Relaxed structures from a DFT study of Hf on Cu's site at the 1/2⟨110⟩ edge dislocation in Cu (Fm-3m)

They can include metastable forms and reference structures, such as a clean host or a free molecule. Learned potentials proposed many of the starting structures, and made any amorphous part.

The defect in the dipole's cell (Cu743Hf), relaxed in PBEsol with the first 506 atoms held:
744
Lattice="39.2928 0 0 0.0652 24.6673 2.1821 0 0 8.7284" pbc="T T T"
Cu 5.089 1.185 0.643
Cu 7.713 1.241 0.63
Cu 12.999 1.242 0.629
Cu 15.63 1.194 0.639
Cu 10.354 1.254 0.627
Cu 18.799 7.198 0.646
Cu 23.487 0.863 0.704
Cu 20.872 0.974 0.684
Cu 2.47 1.083 0.664
Cu 18.251 1.096 0.66
Cu 4.413 7.314 0.707
Cu 16.393 7.328 0.745
Cu 6.801 7.376 0.841
Cu 14.007 7.36 0.882
Cu 9.194 7.347 0.952
Cu 11.606 7.337 0.968
Cu 11.69 3.262 1.247
Cu 1.09 3.043 1.344
Cu 19.637 3.057 1.338
Cu 3.714 3.163 1.313
Cu 6.355 3.248 1.277
Cu 14.358 3.248 1.267
Cu 17.007 3.177 1.303
Cu 9.016 3.266 1.251
Cu 25.071 9.005 1.345
Cu 27.552 8.967 1.328
Cu 30.038 8.955 1.322
Cu 32.524 8.962 1.328
Cu 35.009 8.998 1.342
Cu 22.25 2.94 1.364
Cu 24.846 2.852 1.379
Cu 22.6 9.085 1.366
Cu 37.483 9.075 1.36
Cu 0.648 9.191 1.385
Cu 20.147 9.207 1.397
Cu 3.089 9.328 1.43
Cu 17.708 9.346 1.448
Cu 22.742 15.31 1.433
Cu 5.526 9.432 1.498
Cu 15.269 9.433 1.52
Cu 20.303 15.45 1.482
Cu 2.964 15.559 1.514
Cu 5.437 15.64 1.531
Cu 15.375 15.643 1.532
Cu 17.848 15.568 1.511
Cu 7.921 15.679 1.546
Cu 12.893 15.679 1.548
Cu 10.399 9.442 1.607
Cu 12.832 9.444 1.587
Cu 7.966 9.455 1.571
Cu 10.407 15.689 1.554
Cu 10.356 5.27 1.825
Cu 13.034 5.269 1.841
Cu 4.961 5.233 1.935
Cu 15.742 5.24 1.909
Cu 7.671 5.276 1.856
Cu 21.044 5.02 2.031
Cu 38.989 5.01 2.039
Cu 2.3 5.124 2.001
Cu 18.425 5.138 1.986
Cu 28.745 4.833 2.072
Cu 31.298 4.831 2.073
Cu 23.625 4.925 2.056
Cu 26.189 4.862 2.068
Cu 33.853 4.858 2.071
Cu 36.414 4.918 2.061
Cu 23.883 11.112 2.106
Cu 26.346 11.054 2.075
Cu 21.429 11.22 2.137
Cu 1.818 11.341 2.164
Cu 18.982 11.357 2.171
Cu 4.266 11.46 2.203
Cu 6.72 11.522 2.248
Cu 16.533 11.468 2.212
Cu 21.652 17.459 2.234
Cu 22.181 23.559 2.213
Cu 19.561 23.681 2.189
Cu 3.9 23.779 2.171
Cu 16.947 23.789 2.17
Cu 6.506 23.856 2.16
Cu 9.114 23.892 2.158
Cu 11.727 23.894 2.159
Cu 14.338 23.862 2.16
Cu 9.175 11.532 2.286
Cu 11.625 11.528 2.291
Cu 14.078 11.518 2.26
Cu 19.193 17.585 2.266
Cu 4.123 17.67 2.273
Cu 6.636 17.729 2.274
Cu 14.188 17.732 2.275
Cu 16.699 17.677 2.273
Cu 9.154 17.755 2.276
Cu 11.671 17.755 2.277
Cu 3.779 1.138 2.835
Cu 6.399 1.22 2.817
Cu 14.316 1.224 2.814
Cu 16.941 1.15 2.831
Cu 9.031 1.251 2.81
Cu 11.678 1.251 2.809
Cu 24.998 6.94 2.784
Cu 27.512 6.899 2.781
Cu 30.03 6.886 2.78
Cu 32.547 6.896 2.782
Cu 35.064 6.934 2.784
Cu 22.495 7.017 2.787
Cu 37.572 7.008 2.784
Cu 0.765 7.115 2.794
Cu 20.02 7.13 2.805
Cu 3.209 7.248 2.841
Cu 22.18 0.915 2.877
Cu 19.562 1.036 2.854
Cu 17.591 7.269 2.869
Cu 22.69 13.235 2.871
Cu 20.244 13.369 2.907
Cu 3.01 13.484 2.937
Cu 17.794 13.494 2.938
Cu 5.608 7.36 2.953
Cu 15.2 7.36 2.996
Cu 5.47 13.57 2.965
Cu 7.936 13.607 2.993
Cu 10.403 13.612 3.007
Cu 12.869 13.604 2.997
Cu 15.334 13.572 2.97
Cu 20.692 19.578 3.042
Cu 18.099 19.684 3.009
Cu 5.306 19.753 2.991
Cu 7.864 19.8 2.985
Cu 10.417 19.815 2.985
Cu 12.971 19.803 2.987
Cu 15.529 19.76 2.993
Cu 12.81 7.347 3.118
Cu 7.995 7.365 3.088
Cu 10.399 7.336 3.155
Cu 7.683 3.263 3.444
Cu 10.353 3.264 3.428
Cu 13.026 3.259 3.437
Cu 20.946 2.996 3.534
Cu 39.077 2.984 3.539
Cu 2.4 3.104 3.512
Cu 18.324 3.12 3.504
Cu 5.032 3.214 3.477
Cu 15.685 3.222 3.467
Cu 23.833 9.04 3.537
Cu 26.311 8.982 3.518
Cu 28.795 8.958 3.506
Cu 31.281 8.956 3.506
Cu 33.767 8.975 3.517
Cu 36.248 9.031 3.533
Cu 26.14 2.821 3.565
Cu 23.549 2.892 3.555
Cu 21.371 9.142 3.562
Cu 38.715 9.129 3.553
Cu 1.87 9.259 3.587
Cu 18.926 9.278 3.602
Cu 4.307 9.389 3.643
Cu 21.523 15.38 3.643
Cu 14.05 9.445 3.74
Cu 16.489 9.4 3.664
Cu 6.747 9.452 3.719
Cu 19.077 15.513 3.68
Cu 4.199 15.605 3.705
Cu 16.613 15.611 3.704
Cu 6.678 15.664 3.721
Cu 9.164 15.687 3.733
Cu 11.65 15.686 3.735
Cu 14.135 15.665 3.723
Cu 22.108 21.536 3.732
Cu 19.487 21.659 3.703
Cu 3.956 21.751 3.683
Cu 6.545 21.821 3.673
Cu 14.296 21.827 3.674
Cu 16.885 21.76 3.683
Cu 9.128 21.856 3.671
Cu 11.711 21.858 3.672
Cu 9.183 9.448 3.778
Cu 11.615 9.441 3.786
Cu 9.018 5.274 4.016
Cu 11.693 5.269 4.009
Cu 17.093 5.196 4.133
Cu 6.315 5.265 4.074
Cu 14.385 5.262 4.051
Cu 24.909 4.889 4.246
Cu 35.132 4.884 4.25
Cu 22.338 4.968 4.228
Cu 37.699 4.961 4.234
Cu 0.993 5.065 4.204
Cu 19.741 5.077 4.194
Cu 3.622 5.183 4.154
Cu 27.468 4.844 4.253
Cu 30.021 4.828 4.255
Cu 32.575 4.841 4.255
Cu 25.114 11.077 4.273
Cu 22.654 11.16 4.304
Cu 0.595 11.273 4.329
Cu 20.205 11.288 4.336
Cu 5.203 23.822 4.347
Cu 15.642 23.831 4.346
Cu 7.809 23.879 4.34
Cu 10.42 23.897 4.341
Cu 13.033 23.882 4.341
Cu 3.041 11.406 4.365
Cu 17.758 11.419 4.373
Cu 5.492 11.499 4.407
Cu 15.305 11.501 4.418
Cu 22.862 17.388 4.38
Cu 20.428 17.526 4.438
Cu 23.492 23.503 4.407
Cu 20.87 23.62 4.383
Cu 2.595 23.727 4.363
Cu 18.253 23.739 4.361
Cu 7.948 11.531 4.452
Cu 10.4 11.53 4.475
Cu 12.851 11.526 4.461
Cu 17.949 17.636 4.453
Cu 5.379 17.704 4.455
Cu 7.895 17.745 4.457
Cu 12.93 17.747 4.459
Cu 15.445 17.709 4.456
Cu 10.413 17.758 4.459
Cu 20.872 0.974 5.048
Cu 2.47 1.083 5.029
Cu 18.251 1.096 5.024
Cu 5.089 1.185 5.007
Cu 7.713 1.241 4.994
Cu 12.999 1.242 4.993
Cu 15.63 1.194 5.003
Cu 10.354 1.254 4.991
Cu 26.254 6.915 4.964
Cu 28.771 6.889 4.962
Cu 31.288 6.888 4.963
Cu 33.806 6.911 4.966
Cu 23.744 6.974 4.967
Cu 36.32 6.966 4.966
Cu 21.253 7.069 4.975
Cu 38.819 7.058 4.969
Cu 1.993 7.179 4.992
Cu 18.799 7.198 5.011
Cu 23.916 13.183 5.031
Cu 23.487 0.863 5.068
Cu 4.413 7.314 5.071
Cu 16.393 7.328 5.109
Cu 21.467 13.3 5.072
Cu 1.784 13.423 5.105
Cu 19.02 13.436 5.105
Cu 4.239 13.533 5.133
Cu 16.565 13.54 5.136
Cu 6.801 7.376 5.206
Cu 14.007 7.36 5.246
Cu 6.703 13.594 5.162
Cu 9.17 13.612 5.185
Cu 11.636 13.61 5.187
Cu 14.101 13.593 5.167
Cu 22.005 19.517 5.248
Cu 19.391 19.634 5.205
Cu 4.023 19.717 5.18
Cu 16.812 19.727 5.182
Cu 6.586 19.781 5.169
Cu 9.141 19.811 5.166
Cu 11.694 19.812 5.167
Cu 14.249 19.785 5.171
Cu 9.194 7.347 5.316
Cu 11.606 7.337 5.332
Cu 6.355 3.248 5.641
Cu 14.358 3.248 5.632
Cu 9.016 3.266 5.615
Cu 11.69 3.262 5.612
Cu 22.25 2.94 5.728
Cu 24.846 2.852 5.743
Cu 1.09 3.043 5.708
Cu 19.637 3.057 5.702
Cu 3.714 3.163 5.677
Cu 17.007 3.177 5.668
Cu 25.071 9.005 5.709
Cu 27.552 8.967 5.693
Cu 30.038 8.955 5.686
Cu 32.524 8.962 5.692
Cu 35.009 8.998 5.707
Cu 22.6 9.085 5.73
Cu 37.483 9.075 5.724
Cu 0.648 9.191 5.75
Cu 20.147 9.207 5.761
Cu 3.089 9.328 5.794
Cu 17.708 9.346 5.812
Cu 22.742 15.31 5.798
Cu 20.303 15.45 5.846
Cu 5.526 9.432 5.862
Cu 15.269 9.433 5.884
Cu 7.966 9.455 5.936
Cu 2.964 15.559 5.878
Cu 5.437 15.64 5.896
Cu 15.375 15.643 5.896
Cu 17.848 15.568 5.875
Cu 7.921 15.679 5.91
Cu 10.407 15.689 5.918
Cu 12.893 15.679 5.912
Cu 20.795 21.598 5.898
Cu 18.184 21.713 5.874
Cu 5.251 21.791 5.859
Cu 7.837 21.843 5.854
Cu 13.003 21.847 5.855
Cu 15.589 21.798 5.86
Cu 10.42 21.861 5.854
Cu 10.399 9.442 5.971
Cu 12.832 9.444 5.951
Cu 7.671 5.276 6.22
Cu 10.356 5.27 6.189
Cu 13.034 5.268 6.205
Cu 18.425 5.138 6.35
Cu 4.961 5.233 6.299
Cu 15.742 5.24 6.273
Cu 28.745 4.833 6.436
Cu 31.298 4.831 6.437
Cu 23.625 4.925 6.421
Cu 26.189 4.862 6.432
Cu 33.853 4.858 6.435
Cu 36.414 4.918 6.425
Cu 21.044 5.02 6.395
Cu 38.989 5.01 6.403
Cu 2.3 5.124 6.365
Cu 26.346 11.054 6.439
Cu 23.883 11.112 6.471
Cu 21.429 11.22 6.501
Cu 1.818 11.341 6.528
Cu 18.982 11.357 6.535
Cu 3.9 23.779 6.536
Cu 16.947 23.789 6.534
Cu 6.506 23.856 6.524
Cu 9.114 23.892 6.523
Cu 11.727 23.894 6.523
Cu 14.338 23.862 6.525
Cu 4.266 11.46 6.567
Cu 6.72 11.522 6.612
Cu 9.175 11.532 6.65
Cu 14.078 11.518 6.624
Cu 16.533 11.468 6.577
Cu 21.652 17.459 6.599
Cu 19.193 17.585 6.631
Cu 4.123 17.67 6.637
Cu 6.636 17.729 6.638
Cu 14.188 17.732 6.639
Cu 16.699 17.677 6.637
Cu 9.154 17.755 6.641
Cu 11.671 17.755 6.642
Cu 22.181 23.559 6.577
Cu 19.561 23.681 6.553
Cu 11.625 11.528 6.655
Cu 24.998 6.94 7.148
Cu 27.512 6.899 7.145
Cu 30.03 6.886 7.144
Cu 32.547 6.896 7.146
Cu 35.064 6.934 7.148
Cu 37.572 7.008 7.148
Cu 22.18 0.915 7.241
Cu 19.562 1.036 7.218
Cu 3.779 1.138 7.199
Cu 6.399 1.22 7.181
Cu 14.316 1.224 7.178
Cu 16.941 1.15 7.195
Cu 9.031 1.251 7.173
Cu 11.678 1.251 7.173
Cu 22.495 7.017 7.151
Cu 0.765 7.115 7.157
Cu 20.02 7.13 7.168
Cu 3.209 7.248 7.204
Cu 17.591 7.269 7.233
Cu 22.69 13.235 7.235
Cu 5.608 7.36 7.316
Cu 20.244 13.369 7.271
Cu 3.01 13.484 7.302
Cu 17.794 13.494 7.303
Cu 5.47 13.57 7.33
Cu 15.334 13.572 7.334
Cu 7.864 19.8 7.349
Cu 10.417 19.815 7.349
Cu 15.2 7.36 7.36
Cu 7.936 13.607 7.357
Cu 10.403 13.612 7.371
Cu 12.869 13.604 7.362
Cu 20.692 19.578 7.406
Cu 18.099 19.684 7.374
Cu 5.306 19.753 7.355
Cu 12.971 19.803 7.351
Cu 15.529 19.76 7.357
Cu 10.399 7.336 7.519
Cu 12.809 7.347 7.482
Cu 7.995 7.365 7.452
Cu 5.032 3.214 7.841
Cu 15.685 3.222 7.83
Cu 7.683 3.263 7.808
Cu 10.353 3.264 7.792
Cu 13.026 3.259 7.801
Cu 26.14 2.821 7.929
Cu 23.549 2.892 7.919
Cu 20.946 2.996 7.898
Cu 39.077 2.984 7.902
Cu 2.4 3.104 7.875
Cu 18.324 3.12 7.868
Cu 23.833 9.04 7.901
Cu 26.311 8.982 7.882
Cu 28.795 8.958 7.869
Cu 31.281 8.956 7.869
Cu 33.767 8.975 7.881
Cu 36.248 9.031 7.896
Cu 21.371 9.142 7.926
Cu 38.715 9.129 7.917
Cu 1.87 9.259 7.951
Cu 18.926 9.278 7.965
Cu 4.307 9.389 8.007
Cu 16.489 9.4 8.028
Cu 21.523 15.379 8.007
Cu 19.077 15.513 8.045
Cu 3.956 21.751 8.048
Cu 6.545 21.821 8.037
Cu 14.296 21.827 8.038
Cu 16.885 21.76 8.048
Cu 9.128 21.856 8.036
Cu 11.711 21.858 8.036
Cu 9.183 9.448 8.142
Cu 14.05 9.445 8.104
Cu 6.747 9.452 8.083
Cu 4.199 15.605 8.07
Cu 16.613 15.611 8.069
Cu 6.678 15.664 8.086
Cu 9.164 15.687 8.098
Cu 11.65 15.686 8.099
Cu 14.135 15.665 8.088
Cu 22.108 21.536 8.097
Cu 19.487 21.659 8.067
Cu 11.615 9.441 8.15
Cu 6.315 5.265 8.438
Cu 9.018 5.274 8.38
Cu 11.693 5.269 8.373
Cu 14.385 5.262 8.414
Cu 3.622 5.183 8.518
Cu 17.093 5.196 8.497
Cu 27.468 4.844 8.616
Cu 30.021 4.828 8.618
Cu 32.575 4.841 8.619
Cu 24.909 4.889 8.609
Cu 35.132 4.884 8.613
Cu 22.338 4.968 8.592
Cu 37.699 4.961 8.597
Cu 0.993 5.065 8.568
Cu 19.741 5.077 8.558
Cu 25.114 11.077 8.637
Cu 22.654 11.16 8.668
Cu 0.595 11.273 8.693
Cu 20.205 11.288 8.699
Cu 3.041 11.406 8.729
Cu 17.758 11.419 8.737
Cu 22.862 17.388 8.744
Cu 20.87 23.62 8.748
Cu 2.595 23.727 8.727
Cu 18.253 23.739 8.725
Cu 5.203 23.822 8.711
Cu 15.642 23.831 8.711
Cu 7.809 23.879 8.705
Cu 10.42 23.897 8.706
Cu 13.033 23.882 8.706
Cu 5.492 11.499 8.771
Cu 7.948 11.531 8.816
Cu 10.4 11.53 8.839
Cu 12.851 11.526 8.825
Cu 15.305 11.501 8.782
Cu 20.428 17.526 8.803
Cu 17.949 17.636 8.818
Cu 5.379 17.704 8.82
Cu 7.895 17.745 8.822
Cu 12.93 17.747 8.823
Cu 15.445 17.709 8.821
Cu 10.413 17.758 8.824
Cu 23.492 23.503 8.771
Cu 26.254 6.915 9.328
Cu 28.771 6.889 9.326
Cu 31.288 6.888 9.327
Cu 33.806 6.911 9.329
Cu 23.744 6.974 9.331
Cu 36.32 6.966 9.33
Cu 21.253 7.069 9.338
Cu 38.819 7.058 9.332
Cu 1.993 7.179 9.356
Cu 23.916 13.183 9.396
Cu 21.467 13.3 9.436
Cu 1.784 13.423 9.47
Cu 19.02 13.436 9.47
Cu 4.239 13.533 9.498
Cu 16.565 13.54 9.501
Cu 6.703 13.594 9.527
Cu 9.17 13.612 9.549
Cu 14.101 13.593 9.532
Cu 4.023 19.717 9.545
Cu 16.812 19.727 9.546
Cu 6.586 19.781 9.534
Cu 9.141 19.811 9.531
Cu 11.694 19.812 9.532
Cu 14.249 19.785 9.536
Cu 11.636 13.61 9.552
Cu 22.005 19.517 9.613
Cu 19.391 19.634 9.57
Cu 18.184 21.713 10.239
Cu 5.251 21.791 10.224
Cu 7.837 21.843 10.218
Cu 13.003 21.847 10.22
Cu 15.589 21.798 10.224
Cu 10.42 21.861 10.219
Cu 20.795 21.598 10.263
Cu 31.321 0.749 0.7
Cu 26.094 0.791 0.712
Cu 28.692 0.771 0.714
Cu 33.927 0.788 0.698
Cu 36.551 0.884 0.702
Cu 39.151 0.971 0.685
Cu 27.429 2.808 1.385
Cu 30.019 2.784 1.379
Cu 32.598 2.802 1.376
Cu 35.181 2.851 1.374
Cu 37.781 2.942 1.367
Cu 25.177 15.216 1.364
Cu 34.927 15.178 1.387
Cu 37.355 15.316 1.451
Cu 0.505 15.442 1.493
Cu 28.837 17.295 1.923
Cu 31.241 17.259 1.943
Cu 26.444 17.279 2.013
Cu 28.81 11.031 2.054
Cu 31.277 11.021 2.06
Cu 33.746 11.034 2.082
Cu 36.212 11.101 2.105
Cu 38.666 11.21 2.132
Cu 33.652 17.144 2.107
Cu 24.061 17.327 2.146
Cu 36.022 17.338 2.193
Cu 27.422 23.413 2.238
Cu 30.036 23.429 2.245
Cu 32.725 23.407 2.212
Cu 24.8 23.461 2.233
Cu 35.393 23.506 2.229
Cu 37.984 23.569 2.207
Cu 1.296 23.675 2.191
Cu 38.448 17.46 2.251
Cu 1.626 17.574 2.271
Cu 25.14 13.146 2.825
Cu 27.594 13.115 2.782
Cu 30.046 13.104 2.769
Cu 32.498 13.088 2.799
Cu 34.958 13.124 2.839
Cu 30.02 0.741 2.882
Cu 24.789 0.823 2.892
Cu 27.397 0.769 2.896
Cu 32.625 0.763 2.871
Cu 35.229 0.817 2.876
Cu 37.844 0.914 2.876
Cu 1.166 1.028 2.859
Cu 37.408 13.231 2.874
Cu 0.56 13.361 2.91
Cu 0.184 19.572 3.031
Cu 2.748 19.673 3.004
Cu 23.326 19.459 3.095
Cu 36.896 19.466 3.056
Cu 34.275 19.345 3.188
Cu 26.013 19.384 3.177
Cu 28.678 19.372 3.214
Cu 31.314 19.36 3.282
Cu 26.394 15.196 3.507
Cu 28.829 15.193 3.457
Cu 31.261 15.172 3.477
Cu 28.728 2.786 3.562
Cu 31.309 2.783 3.561
Cu 33.889 2.817 3.559
Cu 36.476 2.888 3.552
Cu 33.7 15.135 3.561
Cu 36.137 15.247 3.603
Cu 23.957 15.252 3.583
Cu 38.572 15.381 3.656
Cu 1.731 15.504 3.687
Cu 32.776 21.326 3.707
Cu 38.071 21.547 3.727
Cu 1.372 21.653 3.702
Cu 24.736 21.433 3.767
Cu 27.379 21.393 3.796
Cu 30.028 21.39 3.804
Cu 35.46 21.439 3.751
Cu 27.632 17.285 4.14
Cu 30.031 17.29 4.097
Cu 27.577 11.039 4.244
Cu 30.043 11.026 4.235
Cu 32.436 17.265 4.161
Cu 32.512 11.026 4.251
Cu 34.98 11.062 4.276
Cu 37.44 11.152 4.301
Cu 25.251 17.286 4.264
Cu 34.83 17.253 4.332
Cu 37.231 17.398 4.413
Cu 0.388 17.518 4.448
Cu 26.109 23.431 4.423
Cu 28.738 23.403 4.424
Cu 31.412 23.371 4.388
Cu 34.037 23.409 4.383
Cu 36.675 23.513 4.398
Cu 39.287 23.621 4.385
Cu 2.873 17.624 4.455
Cu 39.148 0.968 5.049
Cu 26.367 13.125 4.983
Cu 28.818 13.108 4.951
Cu 31.272 13.095 4.964
Cu 33.729 13.094 5.009
Cu 36.183 13.175 5.04
Cu 28.714 0.745 5.067
Cu 31.323 0.746 5.063
Cu 26.096 0.788 5.076
Cu 33.927 0.785 5.06
Cu 36.532 0.86 5.056
Cu 38.629 13.297 5.075
Cu 38.179 19.519 5.227
Cu 1.467 19.624 5.198
Cu 24.666 19.413 5.317
Cu 32.8 19.355 5.345
Cu 35.59 19.402 5.279
Cu 27.364 19.375 5.39
Cu 29.997 19.365 5.415
Cu 30.038 15.185 5.637
Cu 27.435 2.798 5.745
Cu 30.018 2.781 5.743
Cu 32.598 2.8 5.742
Cu 35.181 2.849 5.737
Cu 37.775 2.933 5.727
Cu 25.176 15.214 5.728
Cu 27.609 15.191 5.658
Cu 32.476 15.17 5.687
Cu 34.92 15.196 5.762
Cu 37.354 15.315 5.816
Cu 0.503 15.443 5.855
Cu 31.425 21.357 5.921
Cu 34.102 21.39 5.901
Cu 23.419 21.48 5.932
Cu 36.752 21.487 5.92
Cu 0.074 21.6 5.897
Cu 2.667 21.705 5.875
Cu 26.057 21.403 5.966
Cu 28.72 21.385 5.987
Cu 28.829 17.293 6.288
Cu 31.231 17.269 6.277
Cu 28.807 11.025 6.417
Cu 31.277 11.02 6.423
Cu 33.748 11.034 6.448
Cu 33.623 17.248 6.418
Cu 26.441 17.277 6.38
Cu 36.213 11.1 6.47
Cu 38.666 11.21 6.496
Cu 24.059 17.326 6.51
Cu 36.016 17.33 6.562
Cu 38.447 17.459 6.619
Cu 1.625 17.573 6.635
Cu 27.429 23.406 6.605
Cu 30.09 23.376 6.585
Cu 32.723 23.411 6.555
Cu 24.8 23.461 6.598
Cu 35.346 23.456 6.571
Cu 37.974 23.56 6.573
Cu 1.296 23.675 6.556
Cu 27.591 13.115 7.146
Cu 30.035 13.087 7.128
Cu 30.012 0.749 7.25
Cu 32.624 0.77 7.245
Cu 35.233 0.826 7.244
Cu 37.841 0.913 7.234
Cu 1.163 1.026 7.221
Cu 25.139 13.147 7.19
Cu 32.5 13.088 7.16
Cu 34.962 13.126 7.203
Cu 37.41 13.232 7.239
Cu 24.791 0.821 7.255
Cu 27.404 0.763 7.252
Cu 0.56 13.361 7.273
Cu 34.224 19.385 7.42
Cu 36.879 19.46 7.437
Cu 0.178 19.571 7.389
Cu 2.748 19.672 7.369
Cu 26.016 19.385 7.535
Cu 31.403 19.351 7.494
Cu 23.325 19.459 7.46
Cu 28.7 19.371 7.598
Cu 31.237 15.126 7.823
Cu 28.823 15.196 7.823
Cu 28.725 2.789 7.926
Cu 31.307 2.787 7.926
Cu 33.889 2.821 7.924
Cu 36.479 2.89 7.916
Cu 33.706 15.147 7.899
Cu 26.392 15.197 7.873
Cu 23.957 15.253 7.947
Cu 36.138 15.255 7.972
Cu 38.574 15.38 8.021
Cu 1.73 15.504 8.051
Cu 24.737 21.432 8.132
Cu 30.091 21.36 8.148
Cu 32.762 21.416 8.081
Cu 35.42 21.434 8.102
Cu 38.058 21.54 8.086
Cu 1.37 21.652 8.067
Cu 27.39 21.386 8.156
Cu 32.408 17.14 8.49
Cu 27.638 17.287 8.506
Cu 30.042 17.308 8.456
Cu 27.576 11.037 8.608
Cu 30.042 11.022 8.599
Cu 32.512 11.023 8.614
Cu 34.981 11.061 8.639
Cu 25.252 17.288 8.627
Cu 37.441 11.15 8.664
Cu 34.794 17.3 8.688
Cu 39.283 23.618 8.744
Cu 37.22 17.397 8.776
Cu 0.385 17.517 8.811
Cu 2.872 17.623 8.818
Cu 26.112 23.427 8.782
Cu 28.76 23.385 8.774
Cu 31.399 23.399 8.768
Cu 34.043 23.438 8.759
Cu 36.662 23.506 8.753
Cu 26.368 13.127 9.349
Cu 28.817 13.106 9.314
Cu 31.268 13.084 9.325
Cu 33.729 13.093 9.364
Cu 36.187 13.171 9.401
Cu 38.631 13.296 9.44
Cu 35.587 19.429 9.635
Cu 38.2 19.515 9.588
Cu 1.47 19.623 9.56
Hf 32.804 19.348 9.739
Cu 24.663 19.413 9.679
Cu 27.343 19.375 9.747
Cu 30.019 19.376 9.781
Cu 32.473 15.135 10.047
Cu 27.613 15.194 10.023
Cu 30.039 15.181 10
Cu 2.666 21.706 10.239
Cu 26.057 21.404 10.328
Cu 28.706 21.391 10.342
Cu 23.419 21.48 10.297
Cu 34.184 21.474 10.322
Cu 36.773 21.5 10.282
Cu 0.075 21.599 10.258
Cu 31.334 21.44 10.355
